Relaxed surfaces of NaRuO3 (R-3)

Miller indices refer to the conventional cell with roughly a = 5.2 Å, c = 15.7 Å. A slab's termination, or an adsorbate's site, needn't be the most stable one. Unless it was free, the lattice is the bulk crystal's, which may come from another functional.

A (0001) slab (8 Na, 24 O and 8 Ru atoms), relaxed in r2SCAN:
40
Lattice="5.243 0 0 -2.6215 4.5406 0 0 0 34.5808" pbc="T T F"
Na 0 3.027 7.67
O 3.653 0.243 8.48
O 1.006 1.255 8.48
O 3.206 3.042 8.48
Ru 2.622 1.514 9.507
Ru 0 0 9.575
O 1.642 0.227 10.603
O 4.226 1.308 10.603
O 1.997 3.005 10.603
Na 0 3.027 11.722
Na 2.622 1.514 12.555
O 0.612 1.549 13.653
O -1.586 3.237 13.653
O 0.975 4.296 13.653
Ru 0 0 14.647
Ru 0 3.027 14.781
O -0.61 1.479 15.776
O 1.646 3.273 15.776
O -1.036 4.329 15.776
Na 2.622 1.514 16.868
Na 0 0 17.713
O 3.231 0.035 18.805
O 1.036 1.725 18.805
O 3.597 2.781 18.805
Ru 0 3.027 19.8
Ru 2.622 1.514 19.934
O -0.975 1.758 20.928
O 1.586 2.818 20.928
O -0.612 4.506 20.928
Na 0 0 22.026
Na 0 3.027 22.859
O 3.639 0.205 23.978
O 0.98 1.287 23.978
O 3.246 3.049 23.978
Ru 2.622 1.514 25.006
Ru 0 0 25.074
O 1.616 0.258 26.101
O 4.211 1.27 26.101
O 2.037 3.012 26.101
Na 0 3.027 26.911

A (10-11) slab (12 Na, 36 O and 12 Ru atoms), relaxed in r2SCAN:
60
Lattice="5.243 0 0 0 10.7384 0 0 0 27.3578" pbc="T T F"
O 5.23 1.546 7.199
O 2.609 6.915 7.2
Na 0.869 5.345 7.595
Na 3.49 10.714 7.594
O 1.622 3.465 8.528
O 4.244 8.835 8.528
Ru 0.018 2.316 8.74
Ru 2.639 7.687 8.74
O 3.549 1.392 9.289
O 4.254 3.792 9.273
O 0.928 6.763 9.29
O 1.632 9.162 9.273
Ru 2.639 2.895 10.025
Ru 0.018 8.266 10.025
O 1.036 1.712 10.172
O 3.658 7.083 10.173
Na 5.215 5.279 10.829
Na 2.594 10.65 10.829
O 2.013 4.314 11.225
O 4.635 9.685 11.225
O 3.264 2.306 11.79
O 0.643 7.678 11.79
Na 5.218 1.209 12.147
Na 2.597 6.58 12.147
O 4.206 4.819 12.838
O 1.585 10.19 12.838
Ru 2.622 3.68 12.969
Ru 0.001 9.051 12.97
O 0.977 2.799 13.478
O 3.599 8.17 13.478
O 1.644 5.128 13.88
O 4.266 10.5 13.88
Ru 5.242 4.247 14.388
Ru 2.621 9.618 14.388
O 3.658 3.108 14.52
O 1.037 8.48 14.52
Na 0.025 1.351 15.211
Na 2.646 6.719 15.211
O 1.979 0.254 15.568
O 4.6 5.621 15.567
O 0.608 3.613 16.132
O 3.23 8.984 16.132
Na 2.649 2.649 16.528
Na 0.028 8.019 16.529
O 4.207 0.848 17.186
O 1.585 6.216 17.185
Ru 5.226 5.033 17.333
Ru 2.604 10.403 17.333
O 1.694 1.168 18.069
O 3.611 4.136 18.085
O 4.315 6.536 18.068
O 0.989 9.507 18.085
Ru 5.225 0.243 18.618
Ru 2.604 5.612 18.617
O 0.999 4.463 18.83
O 3.621 9.833 18.83
Na 1.753 2.584 19.764
Na 4.374 7.953 19.763
O 0.014 1.014 20.159
O 2.634 6.383 20.158

A (01-12) slab (12 Na, 36 O and 12 Ru atoms), relaxed in r2SCAN:
60
Lattice="5.243 0 0 0 11.95 0 0 0 25.4285" pbc="T T F"
O 5.125 1.885 6.931
O 5.125 7.86 6.931
Na 2.658 3.426 7.694
Na 2.659 9.401 7.694
O 3.667 5.59 7.869
O 3.667 11.565 7.869
Ru 0.014 0.734 8.192
Ru 0.014 6.71 8.192
O 1.095 5.193 8.495
O 1.095 11.168 8.495
O 1.715 1.652 8.881
O 1.714 7.627 8.881
Ru 2.649 0.08 9.414
Ru 2.649 6.055 9.414
O 4.303 1.152 9.735
Na 0.105 3.439 9.695
O 4.303 7.127 9.735
Na 0.105 9.414 9.695
O 3.247 4.336 10.186
O 3.247 10.311 10.186
O 1.967 0.143 11.257
O 1.967 6.117 11.257
O 0.985 3.45 11.752
O 0.985 9.425 11.752
Na 0.019 1.188 11.868
Na 0.019 7.163 11.868
Ru 2.622 4.451 12.009
Ru 2.623 10.426 12.009
O 3.666 2.938 12.684
O 4.198 5.337 12.744
O 3.666 8.913 12.684
O 4.199 11.312 12.744
Ru 5.242 3.824 13.42
Ru 5.242 9.8 13.42
Na 2.603 1.113 13.561
Na 2.603 7.088 13.561
O 1.637 4.826 13.676
O 1.637 10.8 13.676
O 0.654 2.158 14.171
O 0.655 8.133 14.171
O 4.617 3.939 15.243
O 4.617 9.915 15.243
O 3.562 1.148 15.694
Na 2.516 4.836 15.733
O 3.562 7.123 15.694
Na 2.516 10.811 15.733
Ru 5.215 2.22 16.015
Ru 5.215 8.195 16.015
O 0.907 0.648 16.548
O 0.907 6.623 16.547
O 1.526 3.083 16.934
O 1.527 9.058 16.934
Ru 2.608 1.566 17.236
Ru 2.608 7.541 17.236
O 4.198 2.686 17.56
O 4.198 8.661 17.56
Na 5.206 4.849 17.734
Na 5.206 10.824 17.734
O 2.739 0.415 18.498
O 2.74 6.39 18.497

A (20-25) slab (12 Na, 36 O and 12 Ru atoms), relaxed in r2SCAN:
60
Lattice="5.243 0 0 -2.6215 12.7836 0 0 0 26.4275" pbc="T T F"
O -0.067 0.87 7.041
O 1.519 3.199 7.716
Na 0.89 12.245 7.937
Ru -0.036 2.135 8.2
O 4.178 3.69 8.335
O 3.478 1.416 9.026
O 0.205 8.116 9.076
Na -0.08 5.52 9.235
Ru 2.56 3.066 9.257
O 1.595 10.628 9.365
O 0.965 1.976 9.766
O 1.992 4.87 9.915
O -0.978 11.156 9.889
Na 2.395 7.218 10.016
Ru 0.034 9.58 10.004
O -1.726 8.975 10.782
Na 2.56 0.395 10.906
Ru 2.653 10.67 10.945
O 3.202 3.096 11.14
O -1.066 5.812 11.298
O 1.026 9.655 11.558
O 2.04 12.415 11.603
Na -0.07 2.142 11.786
Ru 2.586 4.77 11.786
O 1.583 6.445 12.16
O 0.932 4.1 12.548
O -1.948 10.709 12.796
Na 2.656 8.31 12.867
O 1.63 0.626 12.981
Ru -0.037 5.759 12.957
O 3.613 4.75 13.447
Ru 2.659 12.401 13.47
O -0.674 7.45 13.632
Na -0.034 9.849 13.56
O 4.311 1.276 13.88
O 1.038 11.714 14.267
Ru 2.657 0.606 14.641
Na 0.07 3.234 14.641
O 0.582 5.744 14.825
O 1.595 8.505 14.869
O -1.555 12.348 15.13
O 2.041 2.28 15.288
Na 2.683 4.981 15.521
Ru -0.031 7.489 15.482
O -0.896 9.184 15.645
Ru 2.587 8.579 16.423
Na 0.227 10.942 16.412
O 3.251 0.506 16.512
O 3.6 7.003 16.539
O 4.278 3.4 16.662
O 1.026 7.532 17.063
Ru 2.683 2.31 17.171
Na -2.542 12.64 17.192
O 1.765 3.96 17.402
O 2.417 10.044 17.352
O 1.065 1.686 18.093
Ru 0.036 3.241 18.228
Na 1.731 5.914 18.491
O 3.724 2.176 18.711
O 0.067 4.505 19.387

A (2 0 -2 11) slab (20 Na, 60 O and 20 Ru atoms), relaxed in r2SCAN:
100
Lattice="5.243 0 0 -2.6215 19.579 0 0 0 27.9522" pbc="T T F"
O -1.032 13.431 7.633
O 1.635 14.135 7.907
Na 2.574 16.207 8.117
O 2.791 11.008 8.27
Ru 2.658 12.721 8.581
O 4.213 5.705 8.743
O -0.571 15.966 8.856
Ru 0.019 14.094 9.026
O 1.645 6.422 9.059
Na 2.579 8.561 9.201
Na -0.146 10.573 9.242
O 2.797 3.263 9.371
O 0.91 12.505 9.574
Ru 2.666 4.976 9.676
O 1.631 17.508 9.707
O -0.549 8.253 10.004
O -1.611 13.403 9.997
Ru 0.02 6.336 10.153
O -0.986 18.433 10.255
Na 2.6 0.867 10.36
Na -0.118 2.767 10.424
Ru 0.02 16.772 10.518
O 0.905 4.732 10.655
O 0.666 14.966 10.69
O 1.6 9.695 10.946
O 4.677 0.437 11.146
O 3.639 5.619 11.108
Ru 2.637 18.12 11.24
O -0.989 10.599 11.501
O -1.629 16.465 11.543
Na 0.003 12.64 11.694
Ru 0.012 8.92 11.778
Na 2.591 14.422 11.76
O 0.645 7.121 11.861
O 1.569 1.87 12.103
O 1.032 17.406 12.081
Ru 2.629 10.285 12.493
O 2.028 12.13 12.55
O 4.24 2.74 12.66
O 3.596 8.594 12.745
Na -0.006 4.796 12.82
Ru -0.01 1.056 12.933
Na 2.577 6.533 12.909
O -2.009 18.811 12.987
O 1.033 9.514 13.321
O -1.015 13.54 13.481
Ru 2.607 2.42 13.655
O 2.004 4.265 13.705
O 3.572 0.726 13.89
Na 2.626 16.558 13.976
Na -0.004 18.192 13.976
O 1.671 14.445 14.062
O 3.239 10.906 14.247
Ru 2.636 12.751 14.297
O 1.015 1.63 14.471
O 4.21 5.657 14.631
Na 2.666 8.638 15.043
Ru 0.01 14.114 15.02
O -0.613 15.939 14.965
Na 0.006 10.375 15.132
O 1.647 6.577 15.207
O 1.003 12.431 15.292
O 3.215 3.04 15.403
Ru 2.614 4.886 15.459
O -1.569 13.301 15.85
O 1.59 17.344 15.871
O -0.645 8.049 16.091
Na 2.652 0.748 16.193
Ru -0.012 6.251 16.174
Na -0.003 2.531 16.258
O -0.993 18.284 16.409
O 0.989 4.572 16.451
Ru -0.016 16.63 16.712
O 1.604 9.552 16.844
O 0.566 14.734 16.806
O 3.643 5.476 17.007
O 4.577 0.204 17.263
O -0.905 10.439 17.297
Ru 2.602 17.978 17.434
Na 0.118 12.403 17.528
Na 2.643 14.304 17.592
O -1.635 16.317 17.697
Ru -0.02 8.835 17.799
O 0.549 6.918 17.948
O 1.611 1.768 17.955
O 0.991 17.241 18.245
Ru 2.577 10.195 18.277
O 4.333 2.666 18.378
O 2.446 11.908 18.582
Na 0.146 4.598 18.71
Na 2.664 6.61 18.751
Ru -0.019 1.077 18.926
O 3.598 8.749 18.893
O -2.051 18.784 19.096
O 1.03 9.466 19.209
Ru 2.585 2.45 19.371
O 2.452 4.162 19.683
Na 0.047 18.543 19.835
O 3.608 1.036 20.046
O 1.032 1.74 20.319

A (2-1-13) slab (20 Na, 60 O and 20 Ru atoms), relaxed in r2SCAN:
100
Lattice="9.0812 0 0 -3.0271 11.5603 0 0 0 26.1187" pbc="T T F"
O 7.91 3.253 7.584
O 6.396 9.034 7.584
Na 5.871 0.156 7.747
Na 4.358 5.936 7.747
O 4.154 3.582 7.775
O 2.64 9.363 7.775
O 1.576 1.503 7.903
O 0.063 7.283 7.903
Ru 0.02 2.421 8.502
Ru -1.493 8.201 8.502
Ru 2.982 2.598 8.601
Ru 1.468 8.378 8.601
O 7.875 0.732 8.79
O 4.139 0.951 8.844
O 1.419 3.742 8.794
O 6.361 6.512 8.79
O 2.625 6.731 8.844
O -0.094 9.522 8.794
Na 6.249 4.025 9.193
Na 4.735 9.806 9.193
Na 0.178 5.451 9.474
Na -1.335 11.231 9.475
O -0.285 2.473 10.324
O -1.798 8.253 10.324
O 3.218 2.526 10.442
O 1.705 8.306 10.442
O 6.027 2.238 10.587
O 4.513 8.018 10.587
Ru 4.519 1.005 10.701
Ru 7.532 0.996 10.671
O 4.51 5.542 10.667
Ru 3.006 6.785 10.701
Ru 6.019 6.776 10.671
O 2.996 11.322 10.667
O 7.37 5.413 11.041
O 5.856 11.193 11.041
O 1.662 5.516 11.217
O 0.149 11.296 11.217
Na 1.398 3.158 11.684
Na -0.116 8.939 11.684
Na 4.513 3.76 12.109
Na 3 9.54 12.109
O 7.769 1.177 12.603
O 4.337 1.353 12.644
O 6.256 6.957 12.603
O 2.824 7.133 12.644
O 1.446 1.149 12.94
O -0.068 6.929 12.94
Ru 7.578 5.584 12.975
Ru 6.064 11.365 12.975
Ru 3.017 0.031 13.144
Ru 1.503 5.811 13.144
O 0.067 4.467 13.179
O -1.446 10.247 13.179
O 6.257 4.262 13.475
O 2.825 4.439 13.515
O 4.744 10.043 13.475
O 1.312 10.219 13.515
Na 6.081 1.855 14.01
Na 4.568 7.636 14.01
Na 0.116 2.457 14.435
Na -1.398 8.237 14.435
O 8.933 0.1 14.902
O 7.419 5.88 14.902
O 3.225 0.202 15.078
O 1.711 5.983 15.078
Ru 3.063 4.62 15.448
Ru 6.075 4.611 15.418
Ru 1.549 10.4 15.448
Ru 4.562 10.391 15.418
O 6.085 0.073 15.452
O 4.568 3.378 15.532
O 4.571 5.853 15.452
O 3.054 9.158 15.532
O 7.376 3.09 15.677
O 5.863 8.87 15.677
O 1.798 3.142 15.795
O 0.285 8.922 15.795
Na 1.335 0.165 16.644
Na -0.178 5.944 16.644
Na 4.346 1.59 16.926
Na 2.832 7.37 16.926
O 0.094 1.874 17.325
O 6.456 4.665 17.275
O 2.72 4.883 17.329
O -1.419 7.654 17.324
O 4.943 10.445 17.275
O 1.207 10.663 17.329
Ru 7.613 3.018 17.518
Ru 6.1 8.798 17.518
Ru 1.493 3.195 17.617
Ru -0.02 8.975 17.616
O -0.063 4.112 18.216
O -1.576 9.893 18.215
O 6.441 2.033 18.344
O 4.928 7.813 18.344
Na 4.723 5.459 18.371
Na 3.21 11.24 18.371
O 2.685 2.362 18.535
O 1.171 8.142 18.535

A (4-2-23) slab (20 Na, 60 O and 20 Ru atoms), relaxed in r2SCAN:
100
Lattice="9.0812 0 0 1.5135 10.6312 0 0 0 27.7367" pbc="T T F"
O 8.538 4.095 7.117
O 3.232 4.077 7.225
O 5.927 2.315 7.827
Na 1.211 0.789 8.156
Ru 7.371 3.513 8.218
O 5.847 4.72 8.236
Ru 4.416 3.375 8.259
Na 1.345 4.951 8.336
O 6.448 8.7 8.452
O 2.765 9.059 8.49
O 8.505 1.903 8.837
Na 4.803 6.714 8.755
O 3.235 1.758 8.878
O 9.242 7.073 9.184
O 9.121 9.492 9.392
Na 6.409 0.734 9.541
Ru 7.692 8.183 9.541
Ru 1.583 8.312 9.535
Na 4.889 10.062 9.896
O 4.183 3.757 10.046
O 7.733 3.888 10.018
O 2.829 6.809 10.135
O 1.393 3.595 10.241
O 6.459 6.76 10.308
Ru 8.962 2.419 10.608
Ru 2.896 2.403 10.664
O 1.387 1.176 10.855
Na 5.94 4.625 11.175
O 4.24 1.155 11.34
Na 9.116 5.442 11.301
O 1.786 8.717 11.322
O 7.371 8.802 11.257
O 7.612 1.279 11.381
O 4.565 8.586 11.604
Ru 3.1 7.328 11.959
Ru 6.109 7.468 12.041
O 8.807 3.127 12.445
O 4.63 6.241 12.371
O 3.128 2.986 12.516
Na 9.063 9.669 12.467
O 1.744 6.192 12.723
O 7.425 6.203 12.697
Na 3.024 10.382 12.679
O 5.917 3.033 12.849
Ru 4.471 1.751 13.181
Ru 7.483 1.94 13.202
O 6.03 0.674 13.574
Na 1.45 3.988 13.683
O 2.863 8.142 13.748
O 8.78 0.619 13.845
O 6.356 8.073 13.891
O 3.191 0.55 13.989
Na 4.604 4.704 14.053
O 9.105 8.018 14.163
Ru 7.652 6.752 14.535
Ru 1.583 6.941 14.555
O 9.218 5.659 14.888
O 4.31 2.5 15.014
O 7.71 2.489 15.039
Na 4.544 8.941 15.058
O 2.927 5.706 15.221
O 6.328 5.565 15.292
Na 7.586 9.654 15.269
O 1.424 2.451 15.366
Ru 9.026 1.224 15.696
Ru 2.955 1.364 15.778
O 1.489 0.106 16.132
Na 6.02 3.25 16.435
O 7.524 7.413 16.356
O 1.814 7.537 16.397
O 5.782 10.606 16.415
O 9.278 10.521 16.48
Na 9.195 4.067 16.561
O 4.667 7.516 16.882
Ru 3.158 6.289 17.073
Ru 6.174 6.273 17.129
O 8.677 1.931 17.429
O 4.661 5.096 17.496
O 3.225 1.883 17.601
O 7.402 4.804 17.719
O 1.871 4.935 17.69
Na 2.679 9.261 17.841
Ru 4.471 0.38 18.202
Ru 7.443 0.509 18.196
Na 8.726 7.958 18.196
O 7.528 9.831 18.344
O 5.894 1.618 18.553
O 6.63 6.789 18.9
O 2.819 6.934 18.858
Na 1.251 1.978 18.982
O 4.803 10.264 19.247
O 10.201 10.623 19.285
Na 4.709 3.741 19.401
O 9.288 3.972 19.501
Ru 7.765 5.179 19.519
Ru 1.639 5.317 19.478
Na 4.843 7.903 19.581
O 9.208 6.377 19.91
O 2.822 4.615 20.512
O 6.597 4.597 20.619

A (11-20) slab (16 Na, 48 O and 16 Ru atoms), relaxed in r2SCAN:
80
Lattice="9.0812 0 0 -3.0271 10.3029 0 0 0 24.7563" pbc="T T F"
O 7.83 2.98 7.339
O 4.191 3.052 7.293
O 1.775 8.126 7.336
O -1.861 8.201 7.295
O 1.46 3.967 8.101
O 4.488 9.117 8.099
Na 6.249 0.881 8.22
Na 0.195 6.036 8.216
Na 5.988 4.502 8.268
Na -0.066 9.655 8.268
O 1.532 1.539 8.423
O 4.559 6.689 8.422
Ru 0.01 2.73 8.493
Ru 2.975 2.786 8.477
Ru 3.038 7.88 8.491
Ru 6.002 7.936 8.478
O 4.172 1.387 9.458
O -1.882 6.538 9.459
O 7.914 1.464 9.578
O 1.859 6.616 9.577
O -0.282 3.7 10.047
O 2.743 8.854 10.043
O 3.271 3.627 10.112
O 6.297 8.777 10.112
O 5.987 3.496 10.346
O -0.068 8.648 10.345
Na 1.556 0.381 10.975
Na 1.493 4.756 10.989
Na 4.584 5.533 10.975
Na 4.519 9.906 10.989
Ru 4.531 2.385 11.059
Ru 7.543 2.565 11.084
Ru -1.523 7.536 11.059
Ru 1.489 7.718 11.082
O 6.078 1.428 11.709
O 0.025 6.581 11.709
O -0.175 1.549 12.034
O 2.854 6.703 12.031
O 3.172 1.539 12.133
O 6.2 6.69 12.133
O 4.395 3.613 12.623
O -1.659 8.764 12.623
O 7.741 3.6 12.725
O 1.688 8.754 12.722
O 1.489 3.722 13.047
O 4.517 8.875 13.047
Ru 0.025 2.585 13.674
Ru 3.036 2.767 13.697
Ru 3.052 7.738 13.672
Ru 6.064 7.918 13.697
Na 6.076 0.397 13.767
Na 6.01 4.77 13.781
Na 0.021 5.547 13.767
Na -0.042 9.922 13.781
O 1.582 1.655 14.411
O 4.608 6.807 14.41
O 4.297 1.526 14.645
O -1.757 6.676 14.645
O 7.851 1.449 14.714
O 1.796 6.603 14.709
O -0.345 3.687 15.18
O 2.681 8.839 15.178
O 3.395 3.765 15.298
O 6.422 8.915 15.299
Ru 4.593 2.367 16.279
Ru 7.557 2.422 16.265
O 6.035 3.614 16.334
Ru -1.461 7.517 16.279
Ru 1.503 7.573 16.263
O -0.018 8.764 16.333
Na 1.579 0.648 16.488
Na 1.319 4.267 16.54
Na 4.607 5.801 16.489
Na 4.346 9.422 16.536
O 6.107 1.186 16.658
O 0.053 6.336 16.655
O -0.262 2.176 17.42
O 2.765 7.323 17.417
O 3.375 2.102 17.462
O 6.404 7.251 17.463

A (10-14) slab (16 Na, 48 O and 16 Ru atoms), relaxed in r2SCAN:
80
Lattice="5.243 0 0 0 15.8985 0 0 0 25.9721" pbc="T T F"
O 4.176 4.807 7.532
O 4.176 12.756 7.532
O 2.771 2.296 7.788
O 2.771 10.245 7.789
O 1.609 5.449 7.937
O 1.609 13.398 7.936
Ru 2.635 3.936 8.35
Ru 2.635 11.885 8.35
Na 2.556 7.505 8.419
Na 2.556 15.454 8.419
Na 5.075 1.635 8.739
Na 5.075 9.584 8.739
Ru 5.232 5.213 9.015
Ru 5.232 13.162 9.015
O 4.685 7.143 9.141
O 4.685 15.093 9.14
O 0.868 3.549 9.275
O 0.868 11.498 9.275
O 3.608 4.372 9.862
O 3.608 12.322 9.862
O 1.59 0.494 10.28
O 1.59 8.443 10.28
O 0.639 5.751 10.812
O 0.639 13.701 10.811
O 4.244 1.298 10.965
Ru 0.004 7.541 10.991
O 4.244 9.247 10.966
Ru 0.004 15.491 10.991
Na 5.234 3.298 11.434
Na 5.235 11.247 11.435
Na 2.562 5.003 11.783
Na 2.562 12.952 11.783
Ru 2.621 0.831 11.904
O 3.587 7.071 11.894
Ru 2.621 8.78 11.905
O 3.587 15.02 11.894
O 2.012 2.646 12.238
O 2.012 10.595 12.239
O 1.025 7.894 12.606
O 1.025 15.843 12.605
O 4.219 3.873 13.366
O 4.219 11.822 13.367
O 3.231 1.172 13.733
O 3.231 9.121 13.734
Ru 2.622 2.986 14.067
O 1.656 4.696 14.078
Ru 2.622 10.935 14.068
O 1.656 12.645 14.078
Na 2.681 6.763 14.19
Na 2.681 14.713 14.189
Na 0.009 0.52 14.538
Na 0.009 8.469 14.538
O 0.999 2.52 15.006
Ru 5.239 4.226 14.981
O 0.999 10.469 15.007
Ru 5.239 12.175 14.981
O 4.604 6.015 15.161
O 4.604 13.964 15.161
O 3.653 3.323 15.692
O 3.653 11.272 15.692
O 1.635 7.394 16.11
O 1.635 15.343 16.11
O 4.375 0.269 16.697
O 4.375 8.218 16.697
O 0.558 4.623 16.832
O 0.558 12.572 16.832
Ru 0.011 6.554 16.957
Ru 0.011 14.503 16.957
Na 0.168 2.183 17.233
Na 0.168 10.132 17.234
Na 2.687 4.261 17.553
Ru 2.608 7.83 17.622
Na 2.687 12.211 17.553
Ru 2.608 15.78 17.622
O 3.634 6.317 18.036
O 3.634 14.267 18.036
O 2.472 1.521 18.183
O 2.472 9.47 18.184
O 1.067 6.96 18.44
O 1.067 14.909 18.44

A (02-27) slab (16 Na, 48 O and 16 Ru atoms), relaxed in r2SCAN:
80
Lattice="5.243 0 0 2.6215 14.7783 0 0 0 28.1341" pbc="T T F"
O 3.635 1.052 7.506
O 5.058 3.55 7.463
O 1.028 0.465 7.946
Ru 5.198 1.98 8.169
Na 2.667 4.473 8.235
Na 2.665 13.368 8.621
O 5.007 8.99 8.834
O 3.599 6.52 9.044
Ru 2.6 0.872 9.056
O 1.687 2.535 9.115
O 5.81 13.76 9.263
O 6.276 5.969 9.533
Ru 5.185 7.499 9.673
O 4.261 1.771 9.754
Na 2.775 10.043 10.043
Na 5.315 4.004 10.263
O 3.607 12.357 10.443
O 1.644 8.153 10.593
Ru 2.587 6.5 10.656
O 1.93 0.301 10.853
O 3.198 4.647 10.934
Ru 5.237 13.288 11.025
O 6.309 11.633 11.163
O 4.241 7.444 11.268
Na 5.247 1.154 11.733
Na 5.373 9.679 11.798
O 6.836 13.893 11.983
O 0.932 3.349 12.219
Ru 2.626 12.254 12.163
O 1.921 6.05 12.448
O 3.256 10.4 12.4
Ru 2.579 4.241 12.716
O 4.272 13.094 12.737
O 3.617 2.612 12.978
Na 2.593 0.597 13.339
Na 5.246 6.891 13.289
O 4.161 4.899 13.668
O 6.273 9.108 13.722
Ru 5.199 3.268 13.916
O 7.253 11.838 13.954
O 0.611 1.442 14.18
Ru 2.665 10.012 14.218
O 1.591 4.173 14.412
O 3.703 8.382 14.466
Na 2.619 6.39 14.845
Na 5.271 12.683 14.796
O 4.248 10.669 15.156
O 3.592 0.187 15.397
Ru 5.286 9.039 15.419
O 4.609 2.88 15.734
O 5.944 7.231 15.687
O 6.932 9.931 15.915
Ru 5.239 1.026 15.971
O 3.65 14.166 16.151
Na 2.491 3.602 16.336
Na 2.617 12.126 16.401
O 3.623 5.837 16.866
O 1.556 1.648 16.971
Ru 5.249 14.771 17.11
O 4.667 8.634 17.2
O 5.934 12.979 17.281
O 0.978 5.127 17.541
Ru 5.278 6.781 17.478
O 4.258 0.924 17.692
Na 2.549 9.277 17.871
Na 5.09 3.238 18.091
O 3.604 11.509 18.38
Ru 2.679 5.782 18.462
O 1.588 7.312 18.601
O 4.676 14.299 18.871
O 6.177 10.745 19.019
O 4.265 6.761 19.09
Ru 5.264 12.408 19.079
O 2.858 4.291 19.3
Na 7.821 14.691 19.513
Na 5.198 8.808 19.899
Ru 2.667 11.301 19.965
O 6.837 12.815 20.189
O 4.229 12.229 20.628
O 2.807 9.731 20.671
